Relaxed point defects in BeSi2Co3 (Cmmm)

Each is one defect in a periodic cell, named by the atoms that it adds and removes. Nearby atoms may have rearranged, and its site needn't be the most stable one. Unless it was free, the lattice is the bulk crystal's, which may come from another functional.

One interstitial H atom (Be7Co21HSi14, net moment 11.3 μB), relaxed in r2SCAN with the lattice free:
43
Lattice="-7.6061 0 2.7283 11.409 0 -13.6426 -13.3104 -5.7198 19.0997" pbc="T T T"
Si 1.913 -1.851 -5.464
Co 0.017 -1.93 -4.098
Co 3.821 -1.902 -4.097
Si 1.919 -1.875 -2.757
Si -1.879 -1.851 -2.731
Co 0.029 -1.914 -1.374
Si -1.88 -1.841 -0.007
Co -1.885 -3.774 1.36
Co -3.8 -1.903 1.366
Si -3.781 -3.853 2.726
Si -5.688 -1.901 2.724
Si -1.889 -1.841 2.726
Co -5.686 -3.803 4.088
Co -1.872 -3.79 4.083
Co -7.575 -1.903 4.082
Co -3.798 -1.914 4.093
Si -7.589 -3.829 5.428
Si -3.782 -3.863 5.451
Si -5.688 -1.875 5.476
Co -3.786 -5.712 6.817
Co -5.702 -3.801 6.823
Co -7.59 -1.902 6.816
H -7.589 -5.712 8.181
Be -5.629 -5.712 8.192
Si -7.589 -3.803 8.181
Co -9.476 -3.801 9.539
Co -7.587 -5.712 9.68
Be -9.515 -5.712 10.924
Si -11.396 -3.863 10.911
Si -7.589 -3.829 10.933
Co -11.385 -5.712 12.287
Co -13.306 -3.79 12.279
Co -9.492 -3.803 12.274
Be -9.49 -5.712 13.638
Si -11.397 -3.853 13.636
Be -13.275 -5.712 13.661
Co -15.198 -5.712 15.021
Co -11.389 -5.712 14.983
Be -13.312 -5.712 16.343
Co -15.202 -5.712 17.717
Be -17.072 -5.712 19.08
Be -13.352 -5.712 19.084
Co -19 -5.712 20.324
